Relaxed structures from a DFT study of these cases:
- bis(ethylcyclopentadienyl)ruthenium adsorbed on a full inhibitor layer of HCOOH (bound by HCOOH + OH* → CHO2* + H2O; 4.1 per nm²) on amorphous SiO2 with 4.1 OH per nm²
- the reaction [CHO2]* + Ru(EtCp)2 → EtCp* + [CHO2]Ru(EtCp) (Ru(EtCp)2 = bis(ethylcyclopentadienyl)ruthenium) at a full inhibitor layer of HCOOH (bound by HCOOH + OH* → CHO2* + H2O; 4.1 per nm²) on amorphous SiO2 with 4.1 OH per nm²
- bis(ethylcyclopentadienyl)ruthenium adsorbed on a full inhibitor layer of HCOOH (bound by HCOOH + OH* → CHO2* + H2O; 4.1 per nm²), less one molecule per cell, on amorphous SiO2 with 4.1 OH per nm²
- the reaction O-H* + Ru(EtCp)2 → O-Ru(EtCp)* + EtCpH (Ru(EtCp)2 = bis(ethylcyclopentadienyl)ruthenium) at a full inhibitor layer of HCOOH (bound by HCOOH + OH* → CHO2* + H2O; 4.1 per nm²), less one molecule per cell, on amorphous SiO2 with 4.1 OH per nm²
- the reaction [CHO2]* + Ru(EtCp)2 → EtCp* + [CHO2]Ru(EtCp) (Ru(EtCp)2 = bis(ethylcyclopentadienyl)ruthenium) at a full inhibitor layer of HCOOH (bound by HCOOH + OH* → CHO2* + H2O; 4.1 per nm²), less one molecule per cell, on amorphous SiO2 with 4.1 OH per nm²

They can include metastable forms and reference structures, such as a clean host or a free molecule. Learned potentials proposed many of the starting structures, and made any amorphous part.

A slab (C19H30O65RuSi29), relaxed in r2SCAN+rVV10 with the first 34 atoms held:
144
Lattice="12.0481 0 0 -0.1842 12.0409 0 0 0 30" pbc="T T F"
H 6.495 8.504 6
H 1.397 2.37 6.221
H 5.891 4.253 6.189
H 11.44 11.547 6.235
O 0.269 11.591 6.618
O 0.771 2.226 6.933
O 8.161 3.645 7.092
H 10.633 4.226 7.212
Si 6.606 3.958 7.436
Si 6.571 8.685 7.449
Si 0.771 0.764 7.654
O 7.192 10.182 7.744
H 2.94 4.14 7.884
Si 9.444 3.98 8.027
O 5.941 2.668 8.148
O 7.549 7.546 8.092
O 5.076 8.57 8.086
O 2.237 0.405 8.21
O 6.488 5.182 8.481
O 9.145 0.083 8.704
O 11.695 0.874 8.784
O 9.067 5.368 8.81
O 3.884 10.753 8.875
O 9.703 2.679 8.951
Si 7.654 6.183 8.968
Si 7.948 10.878 9.001
Si 3.326 0.06 9.346
Si 10.2 1.178 9.301
Si 4.285 9.267 9.312
O 8.806 9.659 9.647
O 2.968 8.441 9.835
O 6.863 11.426 10.101
O 5.329 9.28 10.562
O 2.308 11.819 10.685
Si 2.999 4.301 9.334
O 2.971 5.894 9.479
O 4.47 1.168 9.664
Si 5.358 2.524 9.667
O 4.376 3.756 9.982
O 1.799 3.587 10.164
O 7.319 6.442 10.526
Si 2.847 7.027 10.596
O 6.523 2.648 10.812
O 10.334 1.081 10.905
Si 9.24 9.48 11.199
O 1.425 6.792 11.352
O 10.744 9.977 11.441
O 11.744 3.248 11.593
O 4.155 7.028 11.567
Si 1.317 3.305 11.688
O 9.033 7.969 11.7
Si 7.131 11.469 11.706
O 9.054 3.17 11.766
Si 10.456 2.342 11.923
Si 7.679 7.109 11.945
Si 4.976 8.398 11.914
Si 7.606 2.461 12.003
Si 2.029 0.284 12.146
O 7.895 0.875 12.09
O 8.257 10.401 12.077
O 1.983 1.915 12.223
O 0.35 11.796 12.377
O 6.439 8.024 12.482
O 1.715 4.557 12.667
O 5.906 11.198 12.733
Si 1.207 6.103 12.817
Si 11.458 10.556 12.769
O 3.973 9.231 12.87
O 7.987 6.03 13.097
O 0.276 9.31 13.322
O 2.793 11.615 13.254
O 10.69 1.79 13.419
O 7.178 2.832 13.534
O 11.751 6.075 13.461
O 1.973 7.17 13.788
O 10.363 11.181 13.808
Si 3.369 10.27 13.959
Si 10.27 0.612 14.436
Si 1.174 8.472 14.387
Si 5.94 11.269 14.37
O 5.36 6.229 14.574
H 3.974 2.41 14.721
Si 8.32 6.263 14.666
O 6.197 0.764 14.815
Si 7.387 1.835 14.803
O 9.712 7.087 14.792
O 8.756 0.97 14.874
Si 11.239 6.606 14.936
O 2.281 9.521 14.901
O 7.211 10.349 14.884
O 4.575 10.667 14.945
H 1.389 3.055 15.087
H 11.038 3.698 15.095
C 5.868 7.103 15.217
O 8.566 4.9 15.447
O 7.195 7.255 15.383
O 0.118 7.844 15.442
C 3.388 2.196 15.603
O 11.28 0.785 15.733
C 2.017 2.54 15.8
H 7.898 4.299 15.818
H 5.32 7.89 15.754
H 3.344 6.133 16.025
O 7.247 2.771 16.146
C 11.05 4.149 16.1
O 11.396 5.46 16.09
C 7.486 10.28 16.212
H 8.282 9.561 16.41
C 3.839 1.515 16.775
C 10.999 11.981 16.774
H 4.818 1.09 16.925
O 10.161 11.126 16.861
H 5.649 5.108 17.029
C 3.472 5.679 16.995
O 6.908 10.937 17.033
C 1.632 2.08 17.098
O 10.828 3.557 17.108
Ru 3.204 3.545 17.318
H 11.966 0.135 17.515
H 0.664 2.225 17.549
C 7.224 2.354 17.465
C 4.687 5.133 17.516
H 7.172 1.261 17.568
C 2.756 1.437 17.708
H 1.415 5.768 17.871
C 2.449 5.477 17.974
O 7.262 3.143 18.347
C 4.408 4.598 18.808
H 2.172 11.78 18.919
C 2.769 0.751 19.038
H 4.822 0.038 19.055
C 3.025 4.807 19.102
H 0.596 3.498 19.528
H 5.128 4.122 19.456
C 4.155 0.651 19.664
H 2.087 1.279 19.712
H 4.604 1.641 19.763
H 0.343 5.183 19.953
C 0.837 4.263 20.267
C 2.344 4.452 20.387
H 4.104 0.193 20.653
H 2.809 3.546 20.789
H 2.553 5.244 21.117
H 0.405 3.967 21.224

A slab (C19H30O65RuSi29), relaxed in r2SCAN+rVV10 with the first 34 atoms held:
144
Lattice="12.0481 0 0 -0.1842 12.0409 0 0 0 30" pbc="T T F"
H 6.495 8.504 6
H 1.397 2.37 6.221
H 5.891 4.253 6.189
H 11.44 11.547 6.236
O 0.269 11.591 6.618
O 0.771 2.226 6.933
O 8.161 3.645 7.092
H 10.633 4.226 7.212
Si 6.606 3.958 7.436
Si 6.571 8.685 7.449
Si 0.771 0.764 7.654
O 7.192 10.182 7.744
H 2.94 4.14 7.884
Si 9.444 3.98 8.027
O 5.941 2.668 8.148
O 7.549 7.546 8.092
O 5.076 8.57 8.086
O 2.237 0.405 8.21
O 6.488 5.182 8.481
O 9.145 0.083 8.704
O 11.695 0.874 8.784
O 9.067 5.368 8.81
O 3.884 10.753 8.875
O 9.703 2.679 8.951
Si 7.654 6.183 8.968
Si 7.948 10.878 9.001
Si 3.326 0.06 9.346
Si 10.2 1.178 9.301
Si 4.285 9.267 9.312
O 8.806 9.659 9.647
O 2.968 8.441 9.835
O 6.863 11.426 10.101
O 5.329 9.28 10.562
O 2.308 11.819 10.685
Si 3.007 4.302 9.33
O 3.011 5.898 9.46
O 4.475 1.163 9.66
Si 5.359 2.518 9.665
O 4.373 3.745 9.987
O 1.79 3.619 10.16
O 7.313 6.448 10.524
Si 2.849 7.023 10.576
O 6.529 2.641 10.801
O 10.338 1.098 10.906
Si 9.203 9.474 11.212
O 1.408 6.785 11.29
O 10.689 10.007 11.459
O 11.738 3.264 11.589
O 4.132 7.031 11.582
Si 1.311 3.319 11.681
O 9.008 7.963 11.729
Si 7.113 11.478 11.706
O 9.047 3.176 11.791
Si 10.456 2.353 11.93
Si 4.966 8.398 11.918
O 7.935 0.866 12.044
Si 7.606 2.443 11.995
Si 7.662 7.085 11.962
Si 2.012 0.305 12.134
O 8.194 10.367 12.092
O 1.992 1.938 12.211
O 0.311 11.853 12.282
O 6.405 7.969 12.516
O 1.691 4.579 12.663
Si 11.465 10.609 12.739
O 5.876 11.285 12.74
Si 1.172 6.124 12.758
O 3.98 9.244 12.875
O 7.965 5.963 13.075
O 0.347 9.38 13.214
O 2.769 11.611 13.227
O 10.711 1.81 13.428
O 11.7 6.123 13.361
O 7.117 2.76 13.515
O 1.924 7.188 13.739
O 10.421 11.201 13.856
Si 3.347 10.284 13.95
Si 1.152 8.513 14.321
Si 10.276 0.64 14.445
Si 5.906 11.285 14.38
Si 8.412 5.976 14.629
O 8.722 0.914 14.78
Si 7.374 1.802 14.8
H 11.84 3.849 14.754
O 9.672 6.988 14.813
O 7.169 10.309 14.802
O 6.169 0.751 14.93
Si 11.237 6.63 14.857
O 2.27 9.516 14.892
O 4.539 10.689 14.949
O 8.935 4.539 15.111
O 1.067 0.61 15.196
O 5.761 5.017 15.223
O 0.01 7.95 15.32
O 7.243 6.661 15.594
H 8.405 4.025 15.745
C 11.838 4.172 15.807
C 6.049 6.052 15.764
O 10.997 0.799 15.921
H 3.267 7.284 15.945
O 11.59 5.483 15.975
C 7.694 10.206 16.04
C 0.281 0.764 16.093
H 8.482 9.442 16.055
O 7.387 2.715 16.167
H 5.408 6.604 16.466
O -0.001 3.441 16.728
H 3.632 4.745 16.742
C 2.834 6.832 16.823
O 7.346 10.862 16.98
H 0.544 0.876 17.148
H 5.712 2.016 17.145
C 6.496 2.782 17.203
C 3.025 5.48 17.249
H 1.6 8.487 17.704
H 3.533 10.039 17.717
H 3.079 2.634 17.833
C 1.956 7.469 17.754
H 6.058 8.562 18.039
H 5.093 10.793 18.041
O 6.613 3.602 18.055
C 4.087 10.646 18.436
C 2.277 5.275 18.451
H 3.61 11.627 18.497
H 6.587 6.007 18.772
C 1.618 6.508 18.753
Ru 3.767 6.864 18.784
C 3.171 2.947 18.876
C 5.617 8.032 18.869
H 4.18 3.337 19.027
H 1.126 3.601 19.013
C 2.125 3.999 19.218
C 5.901 6.685 19.255
H 3.047 2.061 19.501
H 0.964 6.674 19.596
C 4.666 8.58 19.789
C 4.121 9.975 19.805
H 3.116 9.946 20.236
H 2.157 4.225 20.288
C 5.133 6.391 20.421
H 4.728 10.58 20.488
C 4.377 7.557 20.75
H 5.137 5.458 20.961
H 3.696 7.659 21.582

A slab (C19H30O65RuSi29), relaxed in r2SCAN+rVV10 with the first 34 atoms held:
144
Lattice="12.0481 0 0 -0.1842 12.0409 0 0 0 30" pbc="T T F"
H 6.495 8.504 6
H 1.397 2.37 6.221
H 5.891 4.253 6.189
H 11.44 11.547 6.236
O 0.269 11.591 6.618
O 0.771 2.226 6.933
O 8.161 3.645 7.092
H 10.633 4.226 7.212
Si 6.606 3.958 7.436
Si 6.571 8.685 7.449
Si 0.771 0.764 7.654
O 7.192 10.182 7.744
H 2.94 4.14 7.884
Si 9.444 3.98 8.027
O 5.941 2.668 8.148
O 7.549 7.546 8.092
O 5.076 8.57 8.086
O 2.237 0.405 8.21
O 6.488 5.182 8.481
O 9.145 0.083 8.704
O 11.695 0.874 8.784
O 9.067 5.368 8.81
O 3.884 10.753 8.875
O 9.703 2.679 8.951
Si 7.654 6.183 8.968
Si 7.948 10.878 9.001
Si 3.326 0.06 9.346
Si 10.2 1.178 9.301
Si 4.285 9.267 9.312
O 8.806 9.659 9.647
O 2.968 8.441 9.835
O 6.863 11.426 10.101
O 5.329 9.28 10.562
O 2.308 11.819 10.685
Si 3.007 4.296 9.331
O 2.996 5.892 9.463
O 4.472 1.165 9.659
Si 5.361 2.518 9.667
O 4.378 3.75 9.985
O 1.799 3.599 10.16
O 7.299 6.455 10.516
Si 2.851 7.023 10.575
O 6.524 2.635 10.81
O 10.33 1.097 10.905
Si 9.195 9.474 11.217
O 1.411 6.8 11.297
O 10.679 9.996 11.502
O 11.722 3.276 11.552
O 4.137 7.025 11.574
Si 1.292 3.307 11.674
O 9.003 7.959 11.73
Si 7.103 11.481 11.708
O 9.032 3.171 11.805
Si 10.448 2.361 11.922
Si 7.657 7.082 11.95
Si 4.969 8.393 11.917
Si 7.589 2.44 12.017
Si 2.005 0.285 12.139
O 7.926 0.864 12.064
O 8.18 10.364 12.09
O 1.951 1.919 12.218
O 0.321 11.795 12.309
O 6.407 7.96 12.515
O 1.676 4.572 12.654
Si 1.167 6.118 12.75
O 5.857 11.287 12.729
Si 11.442 10.589 12.795
O 3.977 9.23 12.875
O 7.975 5.926 13.025
O 2.776 11.599 13.226
O 11.691 6.137 13.342
O 0.261 9.329 13.319
O 10.748 1.815 13.409
O 7.083 2.772 13.529
O 1.927 7.154 13.759
O 10.403 11.224 13.895
Si 3.349 10.272 13.952
Si 1.149 8.469 14.364
Si 5.907 11.299 14.37
Si 10.288 0.685 14.452
Si 8.424 5.876 14.566
O 8.747 0.978 14.797
Si 7.38 1.844 14.838
O 7.177 10.313 14.755
O 6.201 0.75 14.925
O 8.897 4.37 14.9
Si 11.231 6.562 14.857
O 9.659 6.9 14.864
O 2.273 9.492 14.888
O 4.546 10.685 14.944
O 1.066 0.308 15.27
O 7.116 6.458 15.413
O 0.058 7.824 15.392
H 9.379 4.268 15.73
O 11.044 0.914 15.907
O 11.442 5.272 15.865
H 8.573 9.429 15.893
C 7.751 10.155 15.959
C 0.309 0.721 16.107
O 5.46 3.679 16.119
H 3.799 7.66 16.137
H 1.44 5.392 16.153
O 7.411 2.59 16.313
C 0.566 4.738 16.3
C 6.389 3.314 16.785
O 0.606 3.658 16.806
C 7.08 6.399 16.754
C 3.288 7.232 16.988
O 7.418 10.725 16.959
H 0.592 0.986 17.13
H 4.243 5.215 17.186
H 6.176 6.876 17.163
O 7.937 5.872 17.416
C 3.536 5.941 17.557
H 1.823 8.833 17.569
H 3.604 10.522 17.625
C 2.24 7.853 17.742
H 6.528 3.537 17.85
H 5.14 11.303 17.979
H 3.821 0.154 18.201
C 4.103 11.213 18.306
H 3.944 3.25 18.507
H 6.239 9.212 18.469
C 2.649 5.754 18.668
C 1.847 6.94 18.771
Ru 3.926 7.487 19.049
H 1.662 3.946 19.155
C 5.689 8.755 19.278
C 3.758 3.644 19.508
C 2.518 4.528 19.517
H 1.083 7.115 19.515
H 6.73 6.787 19.562
C 4.011 10.719 19.745
H 4.638 4.212 19.82
C 5.951 7.473 19.86
C 4.587 9.354 19.969
H 2.969 10.713 20.076
H 3.639 2.795 20.183
H 4.534 11.425 20.403
H 2.276 4.831 20.54
C 5.011 7.271 20.917
C 4.173 8.428 20.982
H 4.944 6.401 21.552
H 3.356 8.582 21.671

A slab (C5H12O65Si29), relaxed in r2SCAN+rVV10 with the first 34 atoms held:
111
Lattice="12.0481 0 0 -0.1842 12.0409 0 0 0 25" pbc="T T F"
H 6.495 8.504 6
H 1.397 2.37 6.221
H 5.891 4.253 6.189
H 11.44 11.547 6.235
O 0.269 11.591 6.618
O 0.771 2.226 6.933
O 8.161 3.645 7.092
H 10.633 4.226 7.212
Si 6.606 3.958 7.436
Si 6.571 8.685 7.449
Si 0.771 0.764 7.654
O 7.192 10.182 7.744
H 2.94 4.14 7.884
Si 9.444 3.98 8.027
O 5.941 2.668 8.148
O 7.549 7.546 8.092
O 5.076 8.57 8.086
O 2.237 0.405 8.21
O 6.488 5.182 8.481
O 9.145 0.083 8.704
O 11.695 0.874 8.784
O 9.067 5.368 8.81
O 3.884 10.753 8.875
O 9.703 2.679 8.951
Si 7.654 6.183 8.968
Si 7.948 10.878 9.001
Si 3.326 0.06 9.347
Si 10.2 1.178 9.301
Si 4.285 9.267 9.312
O 8.806 9.659 9.647
O 2.968 8.441 9.835
O 6.863 11.426 10.101
O 5.329 9.28 10.562
O 2.308 11.819 10.685
Si 3.007 4.294 9.331
O 3 5.89 9.459
O 4.472 1.165 9.658
Si 5.36 2.517 9.665
O 4.378 3.748 9.986
O 1.8 3.595 10.161
O 7.301 6.451 10.517
Si 2.855 7.021 10.57
O 6.529 2.635 10.798
O 10.33 1.099 10.906
Si 9.196 9.477 11.217
O 1.411 6.793 11.284
O 10.678 9.996 11.509
O 11.726 3.273 11.559
O 4.139 7.024 11.571
Si 1.297 3.301 11.676
O 9.005 7.961 11.726
Si 7.102 11.483 11.709
O 9.032 3.175 11.796
Si 10.446 2.363 11.923
Si 7.661 7.083 11.948
Si 4.971 8.392 11.918
Si 7.589 2.447 12.01
Si 2.002 0.277 12.141
O 7.92 0.869 12.072
O 8.178 10.365 12.089
O 1.954 1.913 12.221
O 0.315 11.794 12.31
O 6.41 7.958 12.515
O 1.684 4.569 12.652
Si 1.173 6.116 12.739
O 5.855 11.283 12.726
Si 11.425 10.601 12.808
O 3.981 9.227 12.877
O 7.988 5.932 13.029
O 2.767 11.584 13.227
O 11.701 6.127 13.341
O 10.73 1.827 13.416
O 0.231 9.341 13.36
O 7.072 2.803 13.51
O 1.929 7.163 13.74
O 10.369 11.244 13.887
Si 3.353 10.264 13.958
Si 1.15 8.47 14.366
Si 5.897 11.323 14.368
Si 10.255 0.701 14.459
Si 8.436 5.89 14.568
O 8.72 1.025 14.818
Si 7.345 1.884 14.83
O 7.192 10.381 14.786
O 6.166 0.789 14.888
O 8.88 4.38 14.918
Si 11.251 6.545 14.86
O 9.685 6.897 14.869
O 2.284 9.474 14.895
O 4.545 10.694 14.945
O 1.027 0.304 15.232
O 7.142 6.511 15.414
O 0.096 7.789 15.411
H 9.301 4.271 15.78
H 1.468 5.132 15.849
O 11.017 0.896 15.916
O 11.454 5.248 15.863
C 0.281 0.682 16.096
O 5.464 3.89 16.113
H 8.484 9.528 16.068
C 7.606 10.19 16.054
C 0.556 4.599 16.165
O 7.325 2.633 16.297
O 0.557 3.551 16.731
C 6.343 3.416 16.775
C 7.126 6.441 16.752
O 7.09 10.673 17.019
H 0.575 0.89 17.129
H 6.252 6.958 17.166
O 7.967 5.879 17.404
H 6.477 3.572 17.852

A slab (C5H12O65Si29), relaxed in r2SCAN+rVV10 with the first 34 atoms held:
111
Lattice="12.0481 0 0 -0.1842 12.0409 0 0 0 25" pbc="T T F"
H 6.495 8.504 6
H 1.397 2.37 6.221
H 5.891 4.253 6.189
H 11.44 11.547 6.235
O 0.269 11.591 6.618
O 0.771 2.226 6.933
O 8.161 3.645 7.092
H 10.633 4.226 7.212
Si 6.606 3.958 7.436
Si 6.571 8.685 7.449
Si 0.771 0.764 7.654
O 7.192 10.182 7.744
H 2.94 4.14 7.884
Si 9.444 3.98 8.027
O 5.941 2.668 8.148
O 7.549 7.546 8.092
O 5.076 8.57 8.086
O 2.237 0.405 8.21
O 6.488 5.182 8.481
O 9.145 0.083 8.704
O 11.695 0.874 8.784
O 9.067 5.368 8.81
O 3.884 10.753 8.875
O 9.703 2.679 8.951
Si 7.654 6.183 8.968
Si 7.948 10.878 9.001
Si 3.326 0.06 9.347
Si 10.2 1.178 9.301
Si 4.285 9.267 9.312
O 8.806 9.659 9.647
O 2.968 8.441 9.835
O 6.863 11.426 10.101
O 5.329 9.28 10.562
O 2.308 11.819 10.685
Si 3.001 4.3 9.332
O 2.994 5.896 9.466
O 4.473 1.164 9.659
Si 5.356 2.52 9.663
O 4.372 3.748 9.985
O 1.791 3.609 10.163
O 7.316 6.443 10.526
Si 2.848 7.025 10.581
O 6.529 2.643 10.794
O 10.335 1.093 10.906
Si 9.207 9.476 11.212
O 1.413 6.797 11.309
O 10.694 10.001 11.472
O 11.736 3.261 11.589
O 4.138 7.028 11.576
Si 1.308 3.314 11.684
O 9.011 7.965 11.722
Si 7.113 11.478 11.706
O 9.046 3.176 11.779
Si 10.452 2.351 11.926
Si 4.97 8.395 11.916
Si 7.603 2.45 11.989
Si 7.669 7.085 11.96
Si 2.01 0.295 12.138
O 7.923 0.87 12.055
O 8.198 10.372 12.09
O 1.983 1.929 12.216
O 0.314 11.833 12.296
O 6.409 7.965 12.515
O 1.687 4.577 12.664
O 5.875 11.27 12.734
Si 1.177 6.125 12.771
Si 11.452 10.604 12.763
O 3.982 9.236 12.875
O 7.99 5.974 13.081
O 2.774 11.602 13.226
O 0.309 9.365 13.269
O 10.698 1.813 13.428
O 11.705 6.131 13.376
O 7.116 2.792 13.502
O 1.934 7.177 13.764
O 10.392 11.214 13.857
Si 3.352 10.277 13.952
Si 1.158 8.503 14.347
Si 5.904 11.296 14.372
Si 10.252 0.652 14.451
Si 8.405 6.026 14.644
O 8.705 0.957 14.8
Si 7.346 1.831 14.791
H 11.601 3.788 14.773
O 9.69 7.003 14.835
O 7.18 10.35 14.821
O 6.144 0.774 14.885
Si 11.249 6.62 14.88
O 2.282 9.507 14.897
O 4.545 10.687 14.947
O 5.686 5.179 15.123
O 1.037 0.501 15.207
O 8.873 4.6 15.198
O 0.054 7.912 15.375
O 7.211 6.779 15.529
C 5.984 6.232 15.615
H 8.279 4.073 15.762
C 11.789 4.131 15.801
O 10.978 0.809 15.923
O 11.607 5.455 15.977
C 0.26 0.715 16.099
O 7.295 2.758 16.147
C 7.612 10.253 16.1
H 5.307 6.872 16.194
H 8.419 9.513 16.172
O 0.088 3.418 16.693
O 7.17 10.894 17.008
H 5.584 2.058 17.058
C 6.32 2.87 17.109
H 0.527 0.84 17.152
O 6.336 3.762 17.89

A slab (C19H30O65RuSi29), relaxed in r2SCAN+rVV10 with the first 34 atoms held:
144
Lattice="12.0481 0 0 -0.1842 12.0409 0 0 0 30" pbc="T T F"
H 6.495 8.504 6
H 1.397 2.37 6.221
H 5.891 4.253 6.189
H 11.44 11.547 6.235
O 0.269 11.591 6.618
O 0.771 2.226 6.933
O 8.161 3.645 7.092
H 10.633 4.226 7.212
Si 6.606 3.958 7.436
Si 6.571 8.685 7.449
Si 0.771 0.764 7.654
O 7.192 10.182 7.744
H 2.94 4.14 7.884
Si 9.444 3.98 8.027
O 5.941 2.668 8.148
O 7.549 7.546 8.092
O 5.076 8.57 8.086
O 2.237 0.405 8.21
O 6.488 5.182 8.481
O 9.145 0.083 8.704
O 11.695 0.874 8.784
O 9.067 5.368 8.81
O 3.884 10.753 8.875
O 9.703 2.679 8.951
Si 7.654 6.183 8.968
Si 7.948 10.878 9.001
Si 3.326 0.06 9.346
Si 10.2 1.178 9.301
Si 4.285 9.267 9.312
O 8.806 9.659 9.647
O 2.968 8.441 9.835
O 6.863 11.426 10.101
O 5.329 9.28 10.562
O 2.308 11.819 10.685
Si 3.023 4.303 9.325
O 3.054 5.9 9.419
O 4.47 1.162 9.657
Si 5.355 2.513 9.653
O 4.384 3.744 9.991
O 1.813 3.63 10.168
Si 2.859 7.012 10.542
O 7.367 6.374 10.561
O 6.545 2.619 10.756
O 10.33 1.091 10.907
O 1.394 6.765 11.194
Si 9.168 9.454 11.229
O 11.731 3.27 11.524
O 10.647 9.995 11.529
O 4.118 7.02 11.57
O 9.051 3.196 11.721
Si 1.296 3.324 11.674
O 8.995 7.943 11.745
Si 7.1 11.498 11.702
Si 10.452 2.375 11.894
Si 7.617 2.468 11.947
Si 4.97 8.377 11.904
Si 7.68 7.019 12.021
Si 1.979 0.287 12.13
O 7.929 0.884 12.083
O 8.142 10.353 12.09
O 1.949 1.927 12.214
O 0.285 11.819 12.302
O 6.406 7.94 12.469
O 1.629 4.6 12.656
Si 1.126 6.159 12.671
O 5.816 11.351 12.685
Si 11.383 10.635 12.815
O 4.016 9.238 12.884
O 11.643 6.252 13.217
O 2.736 11.582 13.218
O 7.959 6.009 13.261
O 10.688 1.886 13.414
O 7.115 2.899 13.429
O 0.195 9.409 13.423
O 1.908 7.215 13.638
Si 3.346 10.269 13.94
O 10.297 11.306 13.852
Si 5.848 11.43 14.317
Si 10.204 0.755 14.444
Si 1.143 8.479 14.351
Si 7.3 1.974 14.744
O 6.089 0.915 14.805
O 8.68 1.134 14.847
Si 11.189 6.601 14.758
O 9.693 7.119 14.829
O 7.201 10.591 14.752
Si 8.213 6.38 14.868
O 2.303 9.459 14.886
O 4.531 10.758 14.924
O 5.317 6.411 15.024
O 7.173 7.69 15.129
O 0.984 0.228 15.246
C 5.861 7.468 15.212
O 0.136 7.739 15.394
H 5.323 8.389 15.486
O 11.409 5.184 15.592
H 1.415 5.325 15.712
C 0.566 4.631 15.839
O 10.979 0.877 15.899
O 8.158 5.356 16.04
H 8.631 9.986 16.023
C 7.673 10.522 16.003
C 0.235 0.636 16.091
O 7.165 2.928 16.054
O 0.699 3.494 16.184
H 5.153 2.94 16.444
H 9.573 3.397 16.56
C 6.125 3.358 16.732
O 7.119 10.986 16.962
H 0.521 0.85 17.127
H 6.963 8.286 17.254
H 9.732 8.368 17.276
H 10.818 2.76 17.589
C 9.788 3.121 17.598
O 6.22 4.153 17.642
H 8.667 1.131 17.67
H 11.298 5.569 18.048
C 8.838 2.096 18.131
C 7.144 7.707 18.139
Ru 7.819 5.539 18.217
C 9.671 8.31 18.368
C 9.639 4.296 18.547
H 5.148 6.869 18.58
C 8.446 7.542 18.744
H 10.561 7.768 18.691
H 8.797 10.286 18.662
H 10.567 10.268 18.658
H 0.308 3.442 18.853
C 10.885 5.061 18.924
C 6.186 6.987 18.855
C 9.677 9.718 18.971
C 8.181 2.576 19.198
C 8.648 3.931 19.498
C 11.958 4.17 19.561
H 10.636 5.845 19.638
H 7.411 2.059 19.758
H 0.748 4.774 19.917
C 6.846 6.335 19.948
C 8.225 6.732 19.905
H 9.677 9.672 20.061
H 11.548 3.624 20.414
H 8.626 4.299 20.518
H 8.973 6.467 20.637
H 6.377 5.724 20.705

A slab (C12H20O65RuSi29), relaxed in r2SCAN+rVV10 with the first 34 atoms held:
127
Lattice="12.0481 0 0 -0.1842 12.0409 0 0 0 30" pbc="T T F"
H 6.495 8.504 6
H 1.397 2.37 6.221
H 5.891 4.253 6.189
H 11.44 11.547 6.235
O 0.269 11.591 6.618
O 0.771 2.226 6.933
O 8.161 3.645 7.092
H 10.633 4.226 7.212
Si 6.606 3.958 7.436
Si 6.571 8.685 7.449
Si 0.771 0.764 7.654
O 7.192 10.182 7.744
H 2.94 4.14 7.884
Si 9.444 3.98 8.027
O 5.941 2.668 8.148
O 7.549 7.546 8.092
O 5.076 8.57 8.086
O 2.237 0.405 8.21
O 6.488 5.182 8.481
O 9.145 0.083 8.704
O 11.695 0.874 8.784
O 9.067 5.368 8.81
O 3.884 10.753 8.875
O 9.703 2.679 8.951
Si 7.654 6.183 8.968
Si 7.948 10.878 9.001
Si 3.326 0.06 9.346
Si 10.2 1.178 9.301
Si 4.285 9.267 9.312
O 8.806 9.659 9.647
O 2.968 8.441 9.835
O 6.863 11.426 10.101
O 5.329 9.28 10.562
O 2.308 11.819 10.685
Si 3.009 4.29 9.327
O 3.01 5.888 9.433
O 4.472 1.164 9.658
Si 5.361 2.517 9.667
O 4.379 3.748 9.988
O 1.804 3.591 10.162
O 7.336 6.419 10.537
Si 2.855 7.012 10.549
O 6.518 2.63 10.816
O 10.314 1.082 10.908
O 1.401 6.778 11.236
Si 9.198 9.469 11.218
O 11.725 3.243 11.549
O 10.68 9.993 11.518
O 4.136 7.006 11.553
Si 1.294 3.291 11.673
O 9.005 7.959 11.727
Si 7.1 11.472 11.704
O 9.029 3.168 11.772
Si 10.437 2.351 11.918
Si 4.962 8.38 11.9
Si 7.588 2.452 12.02
Si 7.667 7.071 11.98
Si 1.999 0.267 12.144
O 7.882 0.865 12.116
O 8.192 10.374 12.086
O 1.957 1.906 12.226
O 0.312 11.787 12.322
O 6.4 7.972 12.481
O 1.659 4.569 12.644
Si 1.141 6.119 12.692
O 5.833 11.221 12.684
Si 11.41 10.601 12.825
O 3.954 9.196 12.863
O 7.948 6.016 13.158
O 11.658 6.166 13.249
O 2.763 11.562 13.23
O 10.686 1.839 13.425
O 0.199 9.344 13.406
O 7.135 2.836 13.539
O 1.913 7.153 13.693
Si 3.335 10.228 13.948
O 10.352 11.261 13.895
Si 5.883 11.295 14.317
Si 1.129 8.432 14.367
Si 10.25 0.712 14.483
O 6.127 0.783 14.772
Si 7.331 1.852 14.823
Si 8.187 6.222 14.772
Si 11.22 6.486 14.798
O 7.227 10.455 14.767
O 8.723 1.039 14.903
O 9.69 6.873 14.906
O 2.276 9.433 14.894
O 4.552 10.643 14.924
O 1.048 0.307 15.211
O 7.214 7.556 15.164
O 0.102 7.697 15.399
O 7.878 4.992 15.657
O 11.514 5.105 15.663
O 11.045 0.894 15.922
H 5.551 8.406 15.917
C 0.674 4.621 16.017
H 1.487 5.365 15.965
H 8.667 9.852 16.033
C 7.714 10.397 16.022
C 0.312 0.686 16.082
C 6.266 7.589 16.074
H 5.045 2.619 16.283
O 7.104 2.616 16.254
O 0.835 3.491 16.367
C 5.945 3.146 16.621
O 6.157 6.845 17.032
O 7.173 10.868 16.981
H 0.621 0.897 17.11
H 10.281 3.296 17.239
O 5.874 4.13 17.325
Ru 7.59 5.358 17.769
H 10.355 6.085 17.757
H 9.226 2.325 18.248
C 9.927 3.165 18.264
C 9.551 5.767 18.403
C 9.205 4.393 18.702
H 11.604 1.922 18.873
H 8.622 7.705 19.025
C 8.638 6.626 19.085
C 11.105 2.841 19.185
H 11.844 3.643 19.172
C 8.08 4.453 19.596
C 7.72 5.814 19.84
H 7.546 3.588 19.967
H 10.77 2.709 20.215
H 6.918 6.167 20.469
